Relaxed structures from a DFT study of a Si dangling bond (backed by one Ge, one O and one Si) near the interface of HfO2/SiO2 on Si0.75Ge0.25(001) strained to Si

They can include metastable forms and reference structures, such as a clean host or a free molecule. Learned potentials proposed many of the starting structures, and made any amorphous part.

A reaction's end (Ge22H6Hf33NO130Si100, net moment 1 μB), relaxed in r2SCAN:
292
Lattice="10.8885 0 0 0 10.8885 0 1.0626 -0.3853 38.1647" pbc="T T T"
O 2.798 2.785 0.074
O 8.263 8.159 0.118
Si 4.006 3.88 0.221
Si 9.433 9.289 0.196
Si 1.55 1.768 0.324
Si 1.951 7.075 0.292
Si 4.014 9.412 0.271
Si 7.161 7 0.394
Si 7.456 1.822 0.484
Si 9.091 3.596 0.476
Ge 2.776 0.076 1.54
Si 0.194 8.155 1.497
Si 8.467 0.071 1.627
Si 5.629 2.791 1.606
Si 3.025 5.526 1.633
Ge 5.537 8.202 1.613
Ge 10.906 2.779 1.748
Ge 8.252 5.411 1.73
Si 4.24 1.396 2.935
Ge 1.505 4.233 2.984
Si 9.755 6.812 2.959
Si 1.465 9.543 2.967
Ge 6.966 9.635 2.956
Si 6.863 4.114 3.13
Si 4.287 6.832 3.098
Si 9.715 1.323 3.158
Ge 2.872 2.758 4.348
Ge 8.344 8.183 4.339
Si 5.559 0.059 4.364
Si 8.294 2.735 4.417
Si 0.15 5.525 4.424
Si 2.86 8.219 4.36
Si 0.197 -0.015 4.456
Si 5.595 5.498 4.505
Si 6.922 1.388 5.739
Si 1.514 6.87 5.743
Si 1.522 1.394 5.794
Si 4.197 4.13 5.77
Si 9.68 4.119 5.77
Si 6.982 6.857 5.817
Si 4.229 9.569 5.761
Si 9.675 9.556 5.758
Ge 8.283 0.022 7.137
Si 2.901 0.066 7.147
Ge 5.555 2.741 7.119
Ge 11.015 8.184 7.132
Si 11.033 2.756 7.16
Ge 2.847 5.498 7.158
Si 8.355 5.499 7.156
Si 5.594 8.216 7.166
Si 9.662 1.391 8.522
Ge 6.936 4.145 8.515
Si 4.253 6.837 8.545
Ge 1.512 9.582 8.524
Si 4.23 1.398 8.553
Si 1.481 4.127 8.553
Si 9.666 6.854 8.558
Si 6.929 9.562 8.575
Si 10.969 0.006 9.886
Si 5.58 0.052 9.934
Ge 8.265 2.717 9.939
Si 2.906 2.805 9.889
Si 5.581 5.487 9.935
Si 11.036 5.524 9.909
Si 8.305 8.207 9.934
Ge 2.898 8.195 9.955
Si 1.517 1.372 11.088
Si 9.613 4.199 11.192
Si 1.497 6.846 11.343
Si 6.931 6.851 11.281
Si 4.28 9.578 11.321
Si 9.638 9.561 11.35
Si 6.883 1.368 11.393
Si 4.263 4.133 11.352
Ge 11.028 2.757 12.35
Ge 2.815 0.064 12.574
Ge 8.258 5.479 12.69
Si 2.943 5.562 12.687
Si 11.013 8.2 12.723
Si 8.239 -0.002 12.751
Si 5.558 2.741 12.813
Ge 5.651 8.221 12.754
Si 9.631 1.537 13.75
Ge 1.511 4.063 13.777
Si 1.498 9.593 14.03
Si 4.149 1.308 14.106
Si 9.666 6.834 14.084
Si 6.927 4.119 14.194
Si 4.207 6.932 14.184
Ge 7.006 9.549 14.381
Si 2.425 2.451 15.194
Si 10.943 5.226 15.162
Si 8.722 3.009 15.291
Si 3.234 8.74 15.417
Si 4.997 10.425 15.418
Si 5.8 5.782 15.487
Si 11.304 0.041 15.619
H 9.82 0.076 15.665
O 1.173 1.494 15.651
Si 8.227 7.825 15.665
O 9.841 4.125 15.778
O 7.003 6.787 15.986
N 1.236 5.958 16.152
H 2.111 5.474 16.294
O 8.256 2.159 16.617
O 2.914 3.21 16.552
H 5.238 -0.018 16.822
O 5.048 5.355 16.88
H 1.06 6.583 16.92
O 2.667 8.528 16.984
O 8.99 8.05 17.124
O 0.713 10.318 17.102
Si 1.521 9.212 17.926
O 6.505 3.5 17.952
Si 7.884 2.66 18.114
Si 2.567 3.198 18.13
O 10.055 5.841 18.148
O 1.071 3.828 18.344
Si 5.304 4.541 18.252
Si 9.844 7.435 18.375
O 11.337 8.089 18.421
O 2.677 1.681 18.671
O 9.228 3.41 18.665
O 3.845 4.008 18.761
Si 10.507 4.422 18.828
O 7.449 1.458 19.084
O 2.193 9.983 19.184
O 5.915 5.453 19.445
Si 2.164 0.617 19.772
O 9.05 7.699 19.787
O 0.638 1.105 20.079
O 6.673 10.048 20.136
Si 7.536 0.528 20.396
O 10.7 4.727 20.393
O 9.134 0.242 20.58
Si 6.367 5.137 20.969
O 3.049 0.629 21.11
Si 10.411 0.976 21.216
O 7.816 4.496 21.262
Si 9.215 7.955 21.385
Hf 6.001 8.78 21.465
O 5.27 4.116 21.628
O 6.367 6.628 21.638
O 10.374 8.929 21.748
O 7.079 1.196 21.789
O 3.262 5.743 21.833
O 10.063 2.382 22.03
Hf 9.707 4.421 22.002
O 4.147 8.223 22.051
O 9.33 6.549 22.241
O 7.862 8.53 22.193
O 1.55 7.675 22.318
O 2.828 3.142 22.383
Si 3.881 4.352 22.385
O 11.023 0.243 22.528
Si 3.016 7.171 22.537
O 5.422 10.251 22.74
Hf 3.156 1.037 23.027
O 11.279 4.791 23.315
Hf 0.694 9.21 23.296
Hf 7.578 6.611 23.473
O 2.582 9.938 23.464
Hf 6.583 0.843 23.687
O 4.92 1.964 23.762
O 1.564 1.798 23.919
O 3.832 4.599 24.038
O 6.461 4.997 23.984
Hf 10.425 1.517 24.128
O 8.402 1.981 24.145
O 8.851 4.844 24.11
O 3.347 7.197 24.212
O 5.883 7.602 24.187
Hf 4.445 9.175 24.278
Hf 1.833 3.817 24.352
O 11.451 7.811 24.827
Hf 10.418 6.016 24.894
O 8.714 7.428 24.939
O 10.62 10.584 24.909
O 6.208 10.145 25.056
O 3.707 0.347 25.213
Hf 7.497 3.595 25.175
Hf 5.04 5.921 25.152
O 10.982 3.063 25.433
O 1.37 5.471 25.635
O 6.59 1.66 25.713
Hf 4.55 2.198 25.907
O 2.714 2.991 26.069
O 5.588 4.007 26.097
Hf 2.15 7.306 26.173
O 3.71 8.768 26.183
O 6.687 6.267 26.491
O 3.753 6.016 26.672
O 8.589 9.749 26.683
O 9.774 5.981 26.767
Hf 6.809 -0.256 26.921
Hf 8.287 7.572 26.939
O 1.441 0.758 27.01
O 1.274 9.105 27.028
Hf 10.507 10.399 26.958
O 7.989 3.748 27.068
Hf 3.009 10.462 27.06
O 9.907 1.433 27.198
Hf 0.924 2.697 27.323
O 4.688 0.866 27.514
O 6.475 8.806 27.718
Hf 6.499 4.901 28.055
O 1.937 6.891 28.233
O 9.968 7.935 28.171
O 7.255 1.118 28.359
O 10.378 3.9 28.364
Hf 8.864 2.482 28.54
O 2.226 3.777 28.48
O 4.893 3.643 28.6
Hf 3.366 5.455 28.652
O 8.012 6.163 28.707
Hf 9.943 5.842 28.909
O 5.212 6.369 29.012
O 2.761 9.71 29.02
O 10.605 10.318 29.04
Hf 0.825 8.498 29.138
Hf 5.586 1.861 29.371
O 0.906 1.853 29.504
Hf 5.744 8.315 29.546
O 7.283 3.456 29.563
O 5.395 10.476 29.829
O 3.71 1.496 30.051
O 11.053 6.926 30.272
O 9.263 1.872 30.435
Hf 2.336 2.955 30.36
O 2.889 5.099 30.538
O 7.362 8.193 30.52
Hf 10.881 0.478 30.747
Hf 3.587 10.352 30.678
O 9.515 4.661 30.887
O 4.377 8.457 31.043
O 0.908 9.35 31.047
O 5.828 2.498 31.397
Hf 7.909 3.235 31.554
O 1.927 0.849 31.756
O 1.029 3.679 31.806
Si 10.551 4.497 32.107
Si 7.687 8.392 32.091
O 3.473 3.367 32.229
O 7.046 4.92 32.219
Hf 11.14 7.86 32.299
O 9.857 0.079 32.434
O 2.366 7.203 32.415
O 9.147 7.829 32.356
O 7.438 9.939 32.464
Hf 2.488 5.174 32.614
Si 4.807 2.593 32.671
O 7.78 1.692 32.78
O 11.208 5.804 32.778
O 6.471 7.58 32.903
O 3.19 9.829 32.856
O 4.24 1.108 33.042
Si 8.382 0.233 33.076
Si 2.727 0.467 33.146
O 4.693 5.932 33.088
Hf 4.027 7.941 33.115
O 9.72 3.579 33.2
Si 6.343 5.927 33.235
O 5.411 3.319 34.001
O 11.166 8.72 34.085
O 1.893 0.774 34.457
O 2.407 5.181 34.575
O 7.15 5.829 34.648
O 8.228 0.054 34.699
Si 9.939 3.428 34.865
O 3.385 7.593 34.97
O 11.468 2.879 35.197
O 8.746 2.501 35.401
O 9.602 4.909 35.403
O 9.223 7.464 35.385
O 3.449 2.54 35.472
Si 5.076 2.795 35.527
Si 10.722 8.134 35.514
Si 1.917 1.959 35.575
Si 8.453 6.055 35.604
Si 2.403 6.434 35.595
Si 7.764 1.233 35.703
O 6.151 1.559 35.655
O 11.784 6.968 35.87
O 5.408 3.789 36.778
O 10.777 9.209 36.762
O 1.815 1.272 37.037
O 2.804 5.862 37.066
O 7.837 5.98 37.104
O 8.08 0.774 37.209
H 5.723 9.604 37.227
H 10.646 3.648 37.321
O 3.959 7.931 37.962

A reaction's end (Ge22H6Hf33NO130Si100, net moment 1 μB), relaxed in HSE06:
292
Lattice="10.8885 0 0 0 10.8885 0 1.0626 -0.3853 38.1647" pbc="T T T"
O 2.841 2.758 0.098
O 8.312 8.132 0.149
Si 4.044 3.853 0.244
Si 9.475 9.266 0.222
Si 1.596 1.74 0.345
Si 1.997 7.064 0.309
Si 4.065 9.39 0.299
Si 7.204 6.983 0.42
Si 7.494 1.798 0.514
Si 9.128 3.562 0.513
Si 0.242 8.136 1.519
Ge 2.824 0.054 1.566
Si 5.67 2.771 1.632
Si 3.066 5.505 1.647
Ge 5.582 8.178 1.646
Si 8.51 0.045 1.651
Ge 0.061 2.748 1.777
Ge 8.297 5.387 1.754
Si 4.29 1.373 2.958
Ge 1.552 4.21 3.004
Si 9.806 6.788 2.976
Si 1.513 9.519 2.989
Ge 7.014 9.612 2.985
Si 4.33 6.8 3.124
Si 9.761 1.287 3.188
Si 6.907 4.089 3.153
Si 5.608 0.039 4.386
Ge 2.924 2.736 4.369
Si 8.342 2.711 4.436
Si 0.197 5.503 4.442
Si 2.908 8.198 4.379
Ge 8.398 8.156 4.359
Si 5.643 5.47 4.53
Si 0.252 10.84 4.485
Si 1.581 1.367 5.815
Si 6.97 1.366 5.76
Si 4.25 4.104 5.797
Si 9.73 4.095 5.786
Si 7.035 6.829 5.836
Si 1.561 6.85 5.758
Si 4.28 9.548 5.777
Si 9.735 9.517 5.786
Ge 8.348 0.004 7.142
Ge 5.604 2.713 7.149
Si 2.962 0.043 7.17
Si 0.203 2.734 7.164
Ge 2.898 5.484 7.168
Si 8.406 5.47 7.174
Ge 11.062 8.139 7.172
Si 5.651 8.196 7.171
Si 9.729 1.374 8.526
Ge 6.992 4.119 8.539
Si 4.31 6.822 8.548
Ge 1.565 9.56 8.537
Si 4.287 1.367 8.594
Si 1.535 4.107 8.552
Si 9.715 6.796 8.605
Si 7 9.537 8.567
Si 5.682 0.025 9.935
Si 11.026 -0.006 9.886
Ge 8.345 2.697 9.948
Si 2.947 2.8 9.893
Si 11.088 5.447 9.945
Si 5.625 5.47 9.932
Si 8.356 8.187 9.937
Ge 2.96 8.179 9.958
Si 1.554 1.376 11.091
Si 4.318 4.115 11.349
Si 9.691 4.118 11.274
Si 1.551 6.807 11.32
Si 6.971 6.834 11.27
Si 4.37 9.563 11.297
Si 9.683 9.56 11.337
Si 6.989 1.337 11.4
Ge 2.957 0.122 12.486
Ge 11.025 2.606 12.472
Si 11.088 8.203 12.646
Si 2.99 5.545 12.665
Ge 8.311 5.471 12.657
Ge 5.678 8.191 12.734
Si 8.331 -0.03 12.782
Si 5.654 2.736 12.751
Ge 1.581 4.005 13.758
Si 1.636 9.614 13.847
Si 9.759 1.316 14.045
Si 9.691 6.897 14.02
Si 4.275 1.343 14.063
Si 6.981 4.109 14.146
Si 4.231 6.921 14.176
Ge 7.031 9.519 14.334
Si 10.863 5.169 14.963
Si 2.62 2.495 15.199
Si 0.532 0.187 15.262
Si 8.723 2.987 15.277
Si 3.262 8.811 15.298
Si 5.828 5.749 15.425
Si 5.047 10.428 15.352
Si 8.222 7.827 15.613
O 1.541 1.39 15.725
O 9.855 4.13 15.749
H 2.045 6.117 15.751
O 7.04 6.745 15.887
N 1.156 5.94 16.22
O 8.212 2.227 16.638
O 2.99 3.33 16.558
H 0.878 6.808 16.671
O 11.175 10.268 16.686
H 5.297 -0.047 16.764
O 2.453 8.655 16.78
O 5.114 5.369 16.854
H 1.333 5.267 16.973
O 8.876 8.039 17.12
Si 1.266 9.384 17.636
Si 7.881 2.702 18.139
Si 2.608 3.334 18.122
O 6.497 3.532 18.058
O 10.08 5.901 18.159
O 1.098 4.01 18.261
Si 5.332 4.627 18.26
O 11.225 8.21 18.278
Si 9.772 7.49 18.352
O 9.241 3.461 18.65
O 2.655 1.859 18.724
O 3.85 4.16 18.776
Si 10.498 4.479 18.843
O 1.927 10.237 18.839
O 7.49 1.477 19.093
O 5.938 5.556 19.441
Si 2.042 0.726 19.684
O 9.036 7.738 19.791
O 11.436 1.256 20.053
O 6.659 10.069 20.127
Si 7.526 0.54 20.397
O 10.715 4.72 20.403
O 9.115 0.243 20.617
O 2.912 0.561 21.024
Si 6.372 5.182 20.959
Si 10.377 1.019 21.224
O 7.813 4.527 21.241
Si 9.195 7.979 21.393
Hf 5.989 8.792 21.452
O 5.267 4.162 21.595
O 6.37 6.655 21.656
O 7.052 1.212 21.779
O 3.236 5.757 21.83
O 10.356 8.937 21.776
Hf 9.69 4.448 22.012
O 4.146 8.223 22.033
O 10.023 2.404 22.061
O 9.306 6.566 22.232
O 7.846 8.553 22.194
O 2.845 3.142 22.327
O 1.552 7.703 22.313
Si 3.876 4.367 22.356
O 11.034 0.271 22.502
Si 3.011 7.187 22.533
O 5.409 10.253 22.733
Hf 3.127 1.032 22.937
O 11.267 4.798 23.316
Hf 0.695 9.23 23.297
O 2.59 9.954 23.443
Hf 7.565 6.633 23.489
Hf 6.572 0.847 23.675
O 4.882 1.931 23.729
O 1.577 1.817 23.88
O 3.83 4.598 24.009
O 6.462 5.007 23.985
Hf 10.43 1.535 24.123
O 8.845 4.858 24.104
O 8.399 1.978 24.158
O 3.345 7.21 24.204
O 5.872 7.606 24.206
Hf 1.835 3.826 24.343
Hf 4.438 9.193 24.289
O 11.455 7.823 24.824
Hf 10.416 6.029 24.895
O 8.719 7.433 24.944
O 10.637 10.604 24.899
O 6.214 10.155 25.049
O 3.703 0.326 25.224
Hf 7.486 3.601 25.179
Hf 5.033 5.913 25.153
O 10.998 3.058 25.424
O 1.368 5.48 25.618
O 6.566 1.675 25.68
Hf 4.529 2.18 25.867
O 2.707 3 26.053
O 5.574 4.001 26.088
Hf 2.151 7.31 26.176
O 3.703 8.77 26.185
O 6.691 6.261 26.489
O 3.747 6.021 26.669
O 8.602 9.759 26.681
O 9.78 5.99 26.768
Hf 6.819 -0.252 26.914
Hf 8.295 7.574 26.947
O 1.452 0.765 27.018
O 1.277 9.113 27.036
Hf 10.521 10.418 26.957
O 7.978 3.747 27.07
Hf 3.013 10.463 27.076
O 9.923 1.447 27.203
Hf 0.932 2.702 27.329
O 4.688 0.888 27.504
O 6.498 8.818 27.721
Hf 6.506 4.913 28.062
O 1.94 6.895 28.229
O 9.97 7.927 28.181
O 7.254 1.134 28.338
O 10.38 3.906 28.361
Hf 8.867 2.489 28.543
O 2.238 3.777 28.481
O 4.906 3.674 28.628
Hf 3.375 5.46 28.658
O 8.019 6.169 28.706
Hf 9.951 5.849 28.913
O 5.214 6.391 29.006
O 2.768 9.712 29.036
O 10.618 10.32 29.032
Hf 0.827 8.501 29.142
Hf 5.592 1.875 29.366
O 0.917 1.861 29.517
O 7.296 3.459 29.57
Hf 5.764 8.33 29.555
O 5.402 10.481 29.81
O 3.726 1.502 30.054
O 11.062 6.926 30.271
O 9.264 1.861 30.427
Hf 2.351 2.963 30.366
O 2.891 5.095 30.537
O 7.376 8.21 30.535
Hf 10.889 0.476 30.747
Hf 3.608 10.362 30.687
O 9.541 4.64 30.913
O 0.895 9.348 31.046
O 4.41 8.478 31.056
O 5.851 2.488 31.404
Hf 7.926 3.232 31.565
O 1.943 0.837 31.759
O 1.06 3.676 31.825
Si 10.58 4.485 32.13
Si 7.713 8.398 32.102
O 3.507 3.377 32.222
O 7.07 4.913 32.245
Hf 11.16 7.856 32.312
O 9.877 0.089 32.437
O 2.398 7.203 32.421
O 9.171 7.834 32.354
O 7.468 9.941 32.484
Hf 2.516 5.177 32.625
Si 4.827 2.589 32.675
O 7.811 1.694 32.789
O 11.241 5.801 32.775
O 6.506 7.58 32.914
O 3.208 9.83 32.858
O 4.248 1.106 33.029
Si 8.41 0.237 33.091
O 4.731 5.944 33.104
Hf 4.054 7.943 33.13
Si 2.739 0.464 33.151
O 9.768 3.575 33.234
Si 6.379 5.931 33.255
O 5.425 3.297 34.013
O 11.18 8.705 34.1
O 1.916 0.775 34.464
O 2.443 5.193 34.581
O 8.263 0.055 34.711
O 7.187 5.835 34.666
Si 9.981 3.418 34.898
O 3.418 7.599 34.978
O 11.507 2.87 35.234
O 8.792 2.484 35.421
O 9.626 4.894 35.434
O 9.261 7.448 35.408
O 3.484 2.516 35.489
Si 5.108 2.773 35.544
Si 10.754 8.124 35.536
Si 1.952 1.941 35.601
Si 8.485 6.046 35.632
Si 2.442 6.439 35.608
Si 7.804 1.225 35.726
O 6.194 1.549 35.662
O 11.825 6.967 35.878
O 5.439 3.759 36.798
O 10.812 9.188 36.788
O 1.865 1.243 37.055
O 2.843 5.868 37.075
O 7.867 5.977 37.126
O 8.113 0.77 37.23
H 5.779 9.579 37.258
H 10.673 3.604 37.352
O 4.009 7.915 37.987

A reaction's end (Ge22H6Hf33NO130Si100, net moment 1 μB), relaxed in HSE06:
292
Lattice="10.8885 0 0 0 10.8885 0 1.0626 -0.3853 38.1647" pbc="T T T"
O 2.84 2.752 0.099
O 8.309 8.128 0.149
Si 4.042 3.849 0.235
Si 9.472 9.261 0.213
Si 1.593 1.736 0.337
Si 1.994 7.058 0.297
Si 4.061 9.384 0.284
Si 7.2 6.977 0.41
Si 7.491 1.793 0.502
Si 9.126 3.556 0.501
Si 0.239 8.129 1.505
Ge 2.821 0.047 1.551
Si 8.507 0.04 1.638
Si 5.668 2.765 1.619
Si 3.062 5.499 1.634
Ge 5.577 8.172 1.632
Ge 8.293 5.38 1.74
Ge 0.057 2.741 1.766
Si 4.287 1.365 2.941
Ge 1.548 4.205 2.988
Si 9.803 6.78 2.959
Si 1.51 9.511 2.973
Ge 7.01 9.605 2.967
Si 6.905 4.081 3.138
Si 4.326 6.792 3.109
Si 9.757 1.279 3.175
Ge 2.92 2.728 4.347
Ge 8.393 8.148 4.338
Si 5.604 0.031 4.368
Si 8.337 2.701 4.42
Si 0.192 5.495 4.425
Si 2.903 8.187 4.362
Si 5.639 5.46 4.512
Si 0.248 10.83 4.468
Si 6.965 1.356 5.742
Si 1.555 6.841 5.74
Si 1.578 1.359 5.791
Si 4.246 4.092 5.776
Si 9.727 4.084 5.765
Si 7.031 6.82 5.812
Si 4.276 9.536 5.755
Si 9.728 9.507 5.766
Si 2.957 0.032 7.143
Ge 8.342 -0.008 7.126
Ge 5.598 2.7 7.132
Si 11.086 2.721 7.143
Ge 2.892 5.47 7.146
Si 8.401 5.46 7.148
Si 5.648 8.185 7.149
Ge 11.056 8.13 7.153
Si 9.725 1.361 8.509
Si 1.532 4.09 8.529
Ge 6.993 4.106 8.513
Si 4.305 6.812 8.519
Ge 1.556 9.559 8.512
Si 4.28 1.347 8.572
Si 9.706 6.783 8.579
Si 6.994 9.523 8.551
Si 5.673 0.004 9.928
Si 11.023 -0.015 9.881
Ge 8.341 2.685 9.931
Si 2.936 2.773 9.874
Si 11.077 5.429 9.92
Si 5.623 5.457 9.902
Ge 2.948 8.171 9.923
Si 8.35 8.173 9.923
Si 1.54 1.37 11.099
Si 4.312 4.097 11.303
Si 9.69 4.098 11.261
Si 1.542 6.801 11.275
Si 6.96 6.817 11.253
Si 4.344 9.541 11.287
Si 9.689 9.531 11.33
Si 6.984 1.324 11.383
Ge 2.94 0.102 12.502
Ge 11.031 2.617 12.507
Si 2.974 5.524 12.604
Si 5.648 2.726 12.737
Ge 8.319 5.476 12.651
Ge 5.667 8.157 12.743
Si 11.093 8.17 12.653
Si 8.317 -0.051 12.777
Ge 1.559 4.053 13.784
Si 1.636 9.577 13.868
Si 9.747 1.296 14.049
Si 9.721 6.85 14.03
Si 4.274 1.338 14.062
Si 7.002 4.088 14.116
Si 4.097 6.765 14.343
Ge 7.015 9.498 14.345
Si 10.939 5.224 15.126
Si 2.613 2.516 15.199
Si 0.534 0.171 15.278
Si 8.731 2.981 15.295
H 3.416 5.783 15.291
Si 5.919 5.738 15.444
Si 3.255 8.782 15.353
Si 5.042 10.42 15.375
Si 8.28 7.838 15.621
O 1.547 1.382 15.691
O 9.849 4.112 15.731
O 7.14 6.715 15.887
N 1.107 6.043 16.166
H 2.002 5.634 16.377
O 8.177 2.238 16.641
O 2.996 3.318 16.562
O 11.182 10.276 16.707
H 5.294 -0.038 16.78
O 2.5 8.738 16.846
O 5.235 5.359 16.876
H 0.85 6.704 16.873
O 8.91 8.089 17.124
Si 1.27 9.405 17.681
Si 2.583 3.372 18.123
O 6.472 3.48 18.138
Si 7.885 2.697 18.161
O 10.019 5.929 18.209
O 1.073 3.974 18.295
Si 5.344 4.619 18.291
O 11.228 8.244 18.339
Si 9.775 7.521 18.38
O 9.235 3.477 18.645
O 2.682 1.893 18.736
O 3.833 4.213 18.758
Si 10.501 4.499 18.831
O 1.914 10.277 18.876
O 7.542 1.44 19.09
O 5.95 5.556 19.465
Si 2.053 0.775 19.699
O 9.02 7.791 19.809
O 0.56 1.306 20.071
O 6.681 10.062 20.142
Si 7.552 0.532 20.412
O 10.703 4.732 20.404
O 9.14 0.242 20.654
O 2.924 0.595 21.038
Si 6.377 5.182 20.983
Si 10.398 1.039 21.241
O 7.813 4.526 21.274
Si 9.19 7.999 21.412
Hf 5.994 8.794 21.464
O 5.263 4.165 21.61
O 6.373 6.659 21.675
O 7.062 1.215 21.783
O 3.238 5.768 21.844
O 10.348 8.953 21.813
Hf 9.702 4.464 22.013
O 10.031 2.415 22.088
O 4.15 8.232 22.051
O 9.305 6.577 22.239
O 7.842 8.562 22.224
O 2.837 3.158 22.347
O 1.554 7.717 22.324
Si 3.874 4.377 22.369
O 11.071 0.29 22.511
Si 3.012 7.197 22.545
O 5.415 10.259 22.74
Hf 3.124 1.045 22.951
O 11.272 4.817 23.329
Hf 0.702 9.244 23.313
Hf 7.571 6.638 23.502
O 2.6 9.965 23.456
Hf 6.574 0.856 23.678
O 4.884 1.94 23.736
O 1.582 1.83 23.908
O 3.833 4.607 24.023
O 6.463 5.012 23.996
Hf 10.434 1.549 24.131
O 8.848 4.872 24.122
O 8.4 1.986 24.17
O 3.345 7.218 24.217
O 5.875 7.611 24.22
Hf 4.444 9.201 24.296
Hf 1.837 3.84 24.354
O 11.461 7.833 24.837
Hf 10.42 6.039 24.907
O 10.636 10.612 24.904
O 8.725 7.444 24.956
O 6.219 10.163 25.054
O 3.708 0.338 25.238
Hf 7.492 3.61 25.186
Hf 5.037 5.921 25.162
O 10.996 3.074 25.434
O 1.371 5.49 25.635
O 6.567 1.682 25.689
Hf 4.532 2.192 25.875
O 2.71 3.012 26.067
O 5.579 4.011 26.103
Hf 2.155 7.321 26.184
O 3.707 8.781 26.195
O 6.695 6.269 26.498
O 3.752 6.03 26.68
O 8.605 9.767 26.689
O 9.78 5.997 26.78
Hf 6.823 -0.243 26.916
O 1.452 0.773 27.023
Hf 8.296 7.582 26.955
O 1.279 9.122 27.044
Hf 10.524 10.426 26.96
O 7.981 3.753 27.079
Hf 3.016 10.474 27.082
O 9.924 1.454 27.207
Hf 0.933 2.711 27.332
O 4.69 0.901 27.515
O 6.5 8.825 27.725
Hf 6.507 4.918 28.066
O 1.944 6.905 28.239
O 9.971 7.934 28.191
O 7.257 1.138 28.345
O 10.381 3.911 28.37
Hf 8.869 2.495 28.546
O 2.235 3.786 28.489
O 4.904 3.681 28.637
Hf 3.376 5.467 28.662
O 8.019 6.174 28.716
Hf 9.95 5.854 28.918
O 5.215 6.396 29.014
O 2.767 9.719 29.043
O 10.618 10.327 29.036
Hf 0.828 8.507 29.145
Hf 5.592 1.88 29.366
O 0.917 1.865 29.522
O 7.293 3.461 29.574
Hf 5.765 8.334 29.555
O 5.403 10.484 29.814
O 3.727 1.506 30.061
O 11.063 6.93 30.278
O 9.263 1.866 30.434
Hf 2.352 2.966 30.367
O 2.893 5.1 30.544
O 7.377 8.212 30.536
Hf 10.889 0.481 30.749
Hf 3.61 10.366 30.69
O 9.537 4.643 30.918
O 4.411 8.48 31.06
O 0.893 9.352 31.051
O 5.85 2.489 31.408
Hf 7.924 3.232 31.564
O 1.943 0.839 31.762
O 1.058 3.679 31.826
Si 10.578 4.486 32.132
Si 7.711 8.4 32.102
O 3.504 3.378 32.226
O 7.068 4.915 32.244
Hf 11.157 7.856 32.307
O 9.876 0.091 32.44
O 2.394 7.206 32.423
O 9.168 7.837 32.361
O 7.463 9.944 32.483
Hf 2.512 5.179 32.621
Si 4.825 2.59 32.675
O 7.809 1.696 32.797
O 11.237 5.802 32.78
O 6.504 7.582 32.915
O 3.209 9.832 32.863
O 4.247 1.109 33.036
Si 8.407 0.238 33.088
O 4.729 5.945 33.104
Hf 4.053 7.945 33.125
Si 2.739 0.465 33.151
O 9.768 3.573 33.236
Si 6.376 5.933 33.251
O 5.424 3.3 34.013
O 11.182 8.705 34.099
O 1.914 0.773 34.464
O 2.439 5.189 34.58
O 8.26 0.051 34.709
O 7.184 5.834 34.663
Si 9.978 3.416 34.895
O 3.417 7.597 34.979
O 11.505 2.87 35.236
O 8.791 2.482 35.426
O 9.624 4.891 35.435
O 9.261 7.445 35.408
O 3.481 2.515 35.492
Si 5.105 2.773 35.538
Si 10.754 8.121 35.53
Si 1.95 1.941 35.597
Si 8.483 6.044 35.624
Si 2.441 6.437 35.601
Si 7.801 1.223 35.718
O 6.191 1.548 35.661
O 11.825 6.967 35.883
O 5.437 3.758 36.794
O 10.807 9.188 36.783
O 1.861 1.241 37.051
O 2.841 5.859 37.069
O 7.862 5.974 37.12
O 8.107 0.762 37.224
H 5.776 9.573 37.243
H 10.678 3.602 37.344
O 4.004 7.91 37.979
